Relaxed structures from a DFT study of Cr on Ti's site at the I2 stacking fault on (0001) in Ti (P63/mmc)

They can include metastable forms and reference structures, such as a clean host or a free molecule. Learned potentials proposed many of the starting structures, and made any amorphous part.

A guest at one site (CrTi119, net moment 2.5 μB), relaxed in r2SCAN:
120
Lattice="8.8077 -5.0851 0 0 10.1703 0 -1.468 -0.8475 23.2781" pbc="T T T"
Ti 5.871 -3.39 2.28
Ti 7.363 -0.861 2.279
Ti 1.438 -0.827 2.279
Ti 4.434 -0.827 2.279
Ti 0.002 1.659 2.279
Cr 2.936 1.695 2.283
Ti 5.869 1.658 2.279
Ti 7.316 4.224 2.279
Ti 1.501 4.254 2.279
Ti 4.371 4.254 2.279
Ti 0 6.78 2.28
Ti 2.936 6.807 2.279
Ti 4.405 -2.533 4.59
Ti 7.347 -2.549 4.59
Ti -0.025 -0.015 4.605
Ti 2.935 0.013 4.572
Ti 5.896 -0.015 4.605
Ti 1.479 2.535 4.572
Ti 4.391 2.535 4.571
Ti 7.331 2.536 4.59
Ti 0.009 5.081 4.59
Ti 2.935 5.113 4.605
Ti 5.861 5.081 4.59
Ti 1.466 7.638 4.59
Ti 5.871 -3.391 6.915
Ti 1.471 -0.846 6.922
Ti 4.398 -0.846 6.922
Ti 7.341 -0.849 6.926
Ti 0.003 1.697 6.922
Ti 2.935 1.694 6.888
Ti 5.867 1.697 6.922
Ti 1.466 4.232 6.922
Ti 4.403 4.232 6.922
Ti 7.336 4.236 6.926
Ti -0.001 6.779 6.915
Ti 2.935 6.782 6.926
Ti 4.404 -2.544 9.26
Ti 7.338 -2.544 9.26
Ti -0.002 -0.001 9.264
Ti 2.935 -0.003 9.261
Ti 5.872 -0.001 9.264
Ti 1.465 2.543 9.261
Ti 4.405 2.543 9.26
Ti 7.34 2.541 9.26
Ti -0.001 5.086 9.26
Ti 2.935 5.086 9.264
Ti 5.871 5.086 9.26
Ti 1.466 7.626 9.26
Ti 7.341 -4.237 11.61
Ti 2.937 -1.694 11.609
Ti 5.872 -1.695 11.61
Ti 1.469 0.848 11.61
Ti 4.405 0.848 11.61
Ti 7.341 0.848 11.611
Ti 0.001 3.39 11.609
Ti 2.937 3.39 11.61
Ti 5.872 3.39 11.609
Ti 1.469 5.933 11.61
Ti 4.405 5.933 11.611
Ti 0.001 8.476 11.61
Ti 1.469 -0.847 13.95
Ti 4.405 -0.847 13.948
Ti 0.001 1.696 13.95
Ti 2.937 1.696 13.949
Ti 5.873 1.696 13.95
Ti 1.469 4.238 13.948
Ti 4.405 4.238 13.95
Ti 7.341 4.238 13.948
Ti 5.873 -3.39 13.951
Ti 7.341 -0.847 13.95
Ti 0.001 6.781 13.951
Ti 2.937 6.781 13.95
Ti 7.341 -4.237 16.282
Ti 2.936 -1.695 16.282
Ti 5.873 -1.695 16.282
Ti 1.469 0.848 16.287
Ti 4.405 0.848 16.282
Ti 7.341 0.848 16.284
Ti 0.001 3.39 16.282
Ti 2.937 3.39 16.282
Ti 5.873 3.391 16.281
Ti 1.469 5.933 16.282
Ti 4.405 5.933 16.284
Ti 0.001 8.476 16.282
Ti 5.873 -3.391 18.598
Ti 1.468 -0.845 18.598
Ti 4.404 -0.847 18.594
Ti 7.341 -0.847 18.598
Ti 0.002 1.694 18.598
Ti 2.934 1.694 18.598
Ti 5.872 1.694 18.598
Ti 1.468 4.238 18.594
Ti 4.403 4.238 18.598
Ti 7.34 4.238 18.594
Ti -0.001 6.781 18.598
Ti 2.937 6.781 18.598
Ti 7.345 -4.234 20.921
Ti 2.93 -1.692 20.921
Ti 5.874 -1.696 20.917
Ti 7.34 0.848 20.929
Ti 4.399 0.851 20.921
Ti 0 3.384 20.921
Ti 2.937 3.384 20.921
Ti 5.87 3.389 20.917
Ti 1.468 5.935 20.917
Ti 4.404 5.933 20.929
Ti 0.006 8.478 20.921
Ti 1.468 0.847 20.953
Ti 2.937 -3.379 23.239
Ti 5.881 -3.397 23.239
Ti 4.429 -0.862 23.221
Ti 5.863 1.688 23.239
Ti -1.457 4.233 23.239
Ti 4.393 4.233 23.239
Ti 7.315 4.223 23.221
Ti 1.468 4.266 23.221
Ti -0.001 6.792 23.239
Ti 1.468 -0.831 23.257
Ti 0.014 1.687 23.257
Ti 2.921 1.687 23.258

A guest at one site (CrTi119, net moment 1.1 μB), relaxed in r2SCAN:
120
Lattice="8.8077 -5.0851 0 0 10.1703 0 -1.468 -0.8475 23.2781" pbc="T T T"
Ti 5.877 -3.394 2.276
Ti 1.472 -0.851 2.276
Ti 7.333 -0.851 2.282
Ti 4.404 -0.84 2.283
Ti 0 1.7 2.276
Ti 2.93 1.692 2.276
Ti 5.878 1.691 2.282
Ti 1.474 4.234 2.283
Ti 4.403 4.245 2.282
Ti 7.335 4.235 2.276
Ti 0 6.787 2.276
Ti 2.929 6.776 2.282
Ti 4.4 -2.542 4.586
Ti 7.34 -2.543 4.598
Ti -0.001 -0.001 4.61
Ti 2.935 -0.001 4.598
Ti 5.871 -0.001 4.608
Ti 1.466 2.542 4.598
Ti 4.406 2.544 4.585
Ti 7.338 2.544 4.598
Ti -0.001 5.082 4.586
Ti 2.935 5.085 4.608
Ti 5.872 5.083 4.598
Ti 1.468 7.628 4.598
Ti 5.844 -3.376 6.908
Ti 4.396 -0.857 6.932
Ti 1.447 -0.836 6.917
Ti 7.349 -0.85 6.932
Ti -0.001 1.671 6.917
Ti 2.962 1.71 6.909
Ti 5.866 1.704 6.932
Ti 1.456 4.235 6.932
Ti 4.409 4.228 6.932
Ti 7.358 4.248 6.917
Ti -0.002 6.749 6.908
Ti 2.939 6.789 6.932
Ti 4.402 -2.543 9.275
Ti 7.337 -2.543 9.255
Cr -0.001 -0.001 9.263
Ti 2.938 0.001 9.256
Ti 5.87 0 9.265
Ti 1.47 2.544 9.256
Ti 4.403 2.542 9.276
Ti 7.337 2.538 9.255
Ti -0.001 5.083 9.275
Ti 2.935 5.083 9.265
Ti 5.867 5.084 9.255
Ti 1.466 7.625 9.255
Ti 7.343 -4.239 11.611
Ti 2.96 -1.707 11.629
Ti 5.893 -1.701 11.609
Ti 1.469 0.848 11.61
Ti 4.389 0.835 11.609
Ti 7.338 0.868 11.609
Ti 0.001 3.417 11.629
Ti 2.918 3.384 11.609
Ti 5.851 3.378 11.628
Ti 4.421 5.921 11.609
Ti 1.474 5.953 11.609
Ti 0.001 8.479 11.611
Ti 5.879 -3.393 13.941
Ti 1.467 -0.845 13.931
Ti 0.002 1.693 13.931
Ti 2.93 1.692 13.943
Ti 7.342 4.239 13.933
Ti 0.002 6.788 13.941
Ti 4.409 -0.848 13.955
Ti 7.34 -0.843 13.956
Ti 5.87 1.693 13.955
Ti 1.47 4.243 13.955
Ti 4.402 4.237 13.955
Ti 2.94 6.778 13.956
Ti 7.342 -4.236 16.279
Ti 2.934 -1.691 16.283
Ti 5.87 -1.696 16.281
Ti 1.466 0.846 16.279
Ti 4.406 0.848 16.281
Ti 7.342 0.849 16.28
Ti 0.002 3.386 16.283
Ti 2.938 3.392 16.281
Ti 5.874 3.392 16.284
Ti 1.466 5.932 16.281
Ti 4.406 5.933 16.28
Ti 0.002 8.476 16.279
Ti 5.872 -3.39 18.595
Ti 1.468 -0.847 18.595
Ti 4.404 -0.848 18.597
Ti 7.34 -0.848 18.592
Ti 0 1.695 18.595
Ti 2.936 1.695 18.591
Ti 5.872 1.695 18.596
Ti 1.468 4.238 18.597
Ti 4.404 4.238 18.596
Ti 7.341 4.238 18.591
Ti 0 6.781 18.595
Ti 2.936 6.781 18.592
Ti 7.34 -4.241 20.917
Ti 2.936 -1.699 20.919
Ti 5.875 -1.693 20.918
Ti 1.471 0.85 20.916
Ti 4.401 0.849 20.918
Ti 7.34 0.843 20.917
Ti -0.003 3.392 20.919
Ti 2.936 3.386 20.918
Ti 5.876 3.392 20.919
Ti 1.471 5.934 20.918
Ti 4.4 5.935 20.917
Ti -0.003 8.477 20.917
Ti 5.872 -3.39 23.232
Ti 1.468 -0.847 23.233
Ti 4.404 -0.848 23.236
Ti 7.34 -0.848 23.239
Ti 0 1.695 23.233
Ti 2.936 1.695 23.239
Ti 5.872 1.695 23.232
Ti 1.468 4.238 23.236
Ti 4.404 4.238 23.232
Ti 7.34 4.238 23.243
Ti 0 6.78 23.232
Ti 2.935 6.78 23.239

A guest at one site (CrTi119, net moment 2.7 μB), relaxed in r2SCAN:
120
Lattice="8.8077 -5.0851 0 0 10.1703 0 -1.468 -0.8475 23.2781" pbc="T T T"
Ti 5.872 -3.39 2.292
Ti 1.472 -0.846 2.284
Ti 4.399 -0.846 2.283
Ti 7.343 -0.849 2.275
Ti 0.004 1.698 2.284
Ti 2.936 1.695 2.309
Ti 5.868 1.698 2.284
Ti 1.467 4.232 2.283
Ti 4.404 4.232 2.284
Ti 7.336 4.236 2.275
Ti 0 6.78 2.292
Ti 2.936 6.784 2.275
Ti 4.402 -2.538 4.598
Ti 7.345 -2.545 4.599
Ti -0.031 -0.018 4.579
Ti 2.935 0.017 4.615
Ti 5.9 -0.017 4.578
Ti 1.482 2.533 4.615
Ti 4.388 2.533 4.617
Ti 7.333 2.54 4.599
Ti 0.003 5.081 4.598
Ti 2.935 5.118 4.578
Ti 5.866 5.08 4.599
Ti 1.469 7.633 4.599
Ti 5.871 -3.391 6.931
Ti 7.364 -0.863 6.934
Ti 1.43 -0.829 6.919
Ti 4.439 -0.83 6.918
Ti -0.003 1.653 6.919
Cr 2.934 1.694 6.922
Ti 5.873 1.652 6.919
Ti 7.312 4.222 6.934
Ti 1.501 4.26 6.918
Ti 4.367 4.26 6.919
Ti -0.001 6.78 6.931
Ti 2.935 6.809 6.934
Ti 2.935 0.004 9.223
Ti 1.471 2.54 9.223
Ti 4.401 2.541 9.225
Ti 7.35 -2.559 9.266
Ti 4.412 -2.526 9.266
Ti -0.033 -0.019 9.275
Ti 5.903 -0.02 9.276
Ti 7.329 2.526 9.266
Ti 0.018 5.084 9.266
Ti 2.934 5.122 9.276
Ti 5.852 5.084 9.266
Ti 1.459 7.644 9.266
Ti 7.334 -4.238 11.623
Ti 2.937 -1.684 11.595
Ti 5.877 -1.7 11.624
Ti 1.471 0.849 11.585
Ti 4.403 0.849 11.586
Ti 7.347 0.846 11.624
Ti 0.01 3.386 11.595
Ti 2.937 3.388 11.586
Ti 5.864 3.386 11.596
Ti 1.467 5.94 11.624
Ti 4.406 5.939 11.624
Ti -0.004 8.471 11.623
Ti 1.47 -0.843 13.944
Ti 4.405 -0.842 13.943
Ti 0.005 1.694 13.944
Ti 2.937 1.696 13.935
Ti 5.869 1.694 13.944
Ti 1.473 4.236 13.943
Ti 4.401 4.236 13.944
Ti 5.873 -3.39 13.96
Ti 7.349 -0.851 13.952
Ti 7.334 4.234 13.951
Ti 0 6.781 13.96
Ti 2.937 6.79 13.952
Ti 7.343 -4.237 16.282
Ti 2.937 -1.694 16.278
Ti 5.871 -1.693 16.281
Ti 1.47 0.849 16.276
Ti 4.403 0.849 16.277
Ti 7.338 0.848 16.283
Ti 0.002 3.39 16.278
Ti 2.937 3.388 16.277
Ti 5.872 3.39 16.277
Ti 1.47 5.931 16.281
Ti 4.403 5.931 16.283
Ti 0.002 8.477 16.282
Ti 5.872 -3.389 18.597
Ti 1.469 -0.845 18.594
Ti 4.405 -0.847 18.593
Ti 7.34 -0.848 18.596
Ti 0.002 1.695 18.594
Ti 2.935 1.695 18.594
Ti 5.871 1.696 18.595
Ti 1.469 4.238 18.593
Ti 4.404 4.237 18.595
Ti 7.339 4.237 18.594
Ti 0.001 6.78 18.597
Ti 2.935 6.781 18.596
Ti 7.341 -4.237 20.918
Ti 2.936 -1.695 20.918
Ti 5.872 -1.695 20.92
Ti 1.468 0.848 20.924
Ti 4.403 0.848 20.918
Ti 7.339 0.848 20.921
Ti 0 3.39 20.918
Ti 2.936 3.389 20.918
Ti 5.872 3.39 20.919
Ti 1.468 5.932 20.92
Ti 4.404 5.932 20.921
Ti 0.001 8.476 20.918
Ti 2.939 -3.388 23.238
Ti 5.872 -3.394 23.238
Ti 1.468 -0.847 23.238
Ti 4.402 -0.846 23.233
Ti 0 1.695 23.238
Ti 2.936 1.695 23.239
Ti 5.871 1.692 23.238
Ti -1.465 4.239 23.238
Ti 1.468 4.235 23.233
Ti 4.401 4.239 23.238
Ti 7.342 4.239 23.233
Ti -0.003 6.782 23.238

A guest at one site (CrTi119, net moment 2.6 μB), relaxed in r2SCAN:
120
Lattice="8.8077 -5.0851 0 0 10.1703 0 -1.468 -0.8475 23.2781" pbc="T T T"
Ti 5.847 -3.375 2.266
Ti 7.338 -0.858 2.284
Ti 1.453 -0.839 2.303
Ti 4.395 -0.841 2.284
Ti 0 1.678 2.303
Ti 2.961 1.71 2.266
Ti 5.882 1.699 2.284
Ti 1.469 4.227 2.284
Ti 4.412 4.244 2.284
Ti 7.354 4.246 2.303
Ti 0 6.751 2.266
Ti 2.926 6.784 2.284
Ti 7.309 -2.562 4.593
Ti 4.38 -2.529 4.593
Cr 0 0 4.605
Ti 2.935 0.036 4.594
Ti 5.871 0 4.595
Ti 1.498 2.523 4.594
Ti 7.372 2.525 4.594
Ti 4.428 2.557 4.593
Ti -0.001 5.058 4.593
Ti 2.935 5.084 4.595
Ti 5.873 5.122 4.594
Ti 1.436 7.61 4.593
Ti 5.846 -3.376 6.934
Ti 7.339 -0.856 6.921
Ti 1.456 -0.841 6.901
Ti 4.395 -0.845 6.921
Ti -0.001 1.681 6.901
Ti 2.96 1.709 6.934
Ti 5.878 1.699 6.921
Ti 1.466 4.229 6.921
Ti 4.41 4.241 6.921
Ti 7.349 4.243 6.902
Ti -0.001 6.751 6.934
Ti 2.928 6.784 6.921
Ti -0.001 -0.001 9.225
Ti 4.402 -2.543 9.266
Ti 7.343 -2.543 9.261
Ti 2.932 -0.004 9.261
Ti 5.87 -0.001 9.251
Ti 1.462 2.542 9.261
Ti 4.404 2.542 9.266
Ti 7.337 2.546 9.261
Ti -0.002 5.083 9.266
Ti 2.934 5.084 9.251
Ti 5.873 5.081 9.261
Ti 1.469 7.631 9.261
Ti 7.339 -4.237 11.608
Ti 2.936 -1.694 11.613
Ti 5.873 -1.693 11.608
Ti 1.471 0.849 11.608
Ti 4.405 0.848 11.609
Ti 7.34 0.847 11.608
Ti 0.001 3.39 11.613
Ti 2.937 3.391 11.609
Ti 5.874 3.391 11.614
Ti 1.47 5.933 11.608
Ti 4.404 5.933 11.608
Ti 0 8.474 11.608
Ti 5.873 -3.39 13.947
Ti 1.468 -0.846 13.947
Ti 4.405 -0.847 13.95
Ti 7.34 -0.847 13.949
Ti 0.001 1.695 13.947
Ti 2.936 1.695 13.946
Ti 5.872 1.695 13.949
Ti 1.469 4.239 13.95
Ti 4.404 4.238 13.949
Ti 7.342 4.239 13.948
Ti 0.001 6.782 13.947
Ti 2.937 6.78 13.949
Ti 7.34 -4.238 16.282
Ti 2.936 -1.694 16.282
Ti 5.872 -1.695 16.281
Ti 1.469 0.848 16.28
Ti 4.404 0.848 16.281
Ti 7.34 0.848 16.279
Ti 0.001 3.39 16.282
Ti 2.936 3.39 16.281
Ti 5.873 3.391 16.282
Ti 1.468 5.933 16.281
Ti 4.405 5.933 16.279
Ti 0 8.476 16.282
Ti 5.872 -3.39 18.595
Ti 1.468 -0.847 18.596
Ti 4.404 -0.847 18.598
Ti 7.34 -0.847 18.595
Ti 0 1.695 18.596
Ti 2.936 1.695 18.595
Ti 5.872 1.695 18.595
Ti 1.468 4.238 18.598
Ti 4.404 4.237 18.595
Ti 7.34 4.238 18.601
Ti 0 6.781 18.595
Ti 2.936 6.78 18.595
Ti 7.34 -4.24 20.922
Ti 2.935 -1.693 20.922
Ti 5.871 -1.696 20.921
Ti 1.468 0.847 20.917
Ti 4.406 0.847 20.922
Ti 7.34 0.848 20.917
Ti 0.001 3.389 20.922
Ti 2.936 3.392 20.922
Ti 5.873 3.391 20.922
Ti 1.466 5.932 20.921
Ti 4.404 5.932 20.917
Ti -0.002 8.476 20.922
Ti 5.878 -3.393 23.237
Ti 1.463 -0.851 23.238
Ti 4.404 -0.848 23.245
Ti 7.34 -0.849 23.232
Ti -0.005 1.692 23.238
Ti 2.938 1.696 23.233
Ti 5.872 1.702 23.238
Ti 1.468 4.238 23.245
Ti 4.409 4.234 23.238
Ti 0.001 6.787 23.237
Ti 2.934 6.781 23.232
Ti -1.468 -0.848 23.272

A guest at one site (CrTi119, net moment 2.6 μB), relaxed in r2SCAN:
120
Lattice="8.8077 -5.0851 0 0 10.1703 0 -1.468 -0.8475 23.2781" pbc="T T T"
Ti 5.848 -3.376 2.292
Ti 7.338 -0.859 2.275
Ti 1.455 -0.84 2.259
Ti 4.395 -0.841 2.275
Ti 0 1.68 2.259
Ti 2.96 1.709 2.291
Ti 5.882 1.699 2.275
Ti 1.469 4.227 2.275
Ti 4.413 4.244 2.275
Ti 7.353 4.245 2.259
Ti 0 6.752 2.292
Ti 2.926 6.784 2.275
Ti 4.401 -2.542 4.595
Ti 7.344 -2.545 4.59
Ti 0 0 4.558
Ti 2.931 -0.003 4.59
Ti 5.871 -0.001 4.583
Ti 1.462 2.54 4.59
Ti 4.405 2.543 4.595
Ti 7.339 2.547 4.59
Ti -0.001 5.082 4.595
Ti 2.935 5.085 4.583
Ti 5.875 5.082 4.59
Ti 1.468 7.633 4.59
Ti 5.872 -3.391 6.926
Ti 1.467 -0.848 6.923
Ti 4.403 -0.846 6.922
Ti 7.337 -0.849 6.922
Ti -0.001 1.695 6.923
Ti 2.934 1.694 6.926
Ti 5.872 1.694 6.922
Ti 1.468 4.236 6.922
Ti 4.403 4.239 6.922
Ti 7.339 4.237 6.922
Ti -0.001 6.78 6.926
Ti 2.934 6.779 6.922
Ti 4.404 -2.543 9.262
Ti 7.339 -2.543 9.263
Ti -0.002 -0.001 9.255
Ti 2.935 0 9.262
Ti 5.871 -0.001 9.26
Ti 1.467 2.542 9.262
Ti 4.402 2.541 9.263
Ti 7.339 2.542 9.262
Ti -0.001 5.085 9.262
Ti 2.935 5.085 9.26
Ti 5.871 5.084 9.262
Ti 1.467 7.627 9.263
Ti 7.341 -4.238 11.611
Ti 2.938 -1.695 11.613
Ti 5.873 -1.694 11.612
Ti 1.468 0.848 11.61
Ti 4.404 0.848 11.612
Ti 7.341 0.848 11.61
Ti 0.001 3.392 11.613
Ti 2.936 3.39 11.612
Ti 5.873 3.391 11.612
Ti 1.469 5.933 11.612
Ti 4.404 5.933 11.61
Ti 0 8.476 11.611
Ti 5.873 -3.39 13.95
Ti 1.468 -0.847 13.95
Ti 0.001 1.695 13.95
Ti 0.001 6.782 13.95
Ti 4.405 -0.847 13.953
Ti 7.341 -0.846 13.951
Ti 2.936 1.695 13.95
Ti 5.873 1.696 13.95
Ti 1.469 4.238 13.953
Ti 4.405 4.238 13.95
Ti 7.341 4.238 13.954
Ti 2.937 6.781 13.951
Ti 7.34 -4.239 16.285
Ti 2.936 -1.693 16.285
Ti 5.871 -1.696 16.284
Ti 1.468 0.847 16.28
Ti 4.406 0.847 16.285
Ti 7.34 0.849 16.28
Ti 0.002 3.389 16.285
Ti 2.937 3.392 16.285
Ti 5.874 3.391 16.284
Ti 1.466 5.932 16.284
Ti 4.405 5.932 16.28
Ti -0.001 8.476 16.285
Ti 5.878 -3.393 18.598
Ti 1.463 -0.85 18.598
Ti 4.404 -0.848 18.607
Ti 7.34 -0.849 18.593
Ti -0.005 1.692 18.598
Ti 2.938 1.696 18.593
Ti 5.872 1.701 18.598
Ti 1.468 4.238 18.607
Ti 4.409 4.235 18.598
Ti 7.34 4.238 18.63
Ti 0.001 6.787 18.598
Ti 2.934 6.781 18.593
Ti 7.34 -4.255 20.939
Ti 2.927 -1.689 20.923
Ti 5.871 -1.706 20.923
Ti 7.34 0.818 20.905
Ti 1.493 0.862 20.906
Ti 4.414 0.853 20.923
Ti 0 3.379 20.923
Ti 2.945 3.396 20.923
Ti 5.887 3.399 20.94
Ti 1.458 5.938 20.923
Ti 4.379 5.947 20.905
Ti -0.015 8.484 20.939
Ti 5.843 -3.411 23.234
Ti 7.34 -0.873 23.235
Ti 1.464 -0.812 23.234
Ti 4.404 -0.848 23.235
Ti 0.029 1.674 23.234
Ti 2.958 1.708 23.235
Ti 5.905 1.681 23.234
Ti 1.468 4.237 23.235
Cr 7.34 4.238 23.239
Ti 4.408 4.273 23.234
Ti -0.033 6.766 23.234
Ti 2.914 6.793 23.235
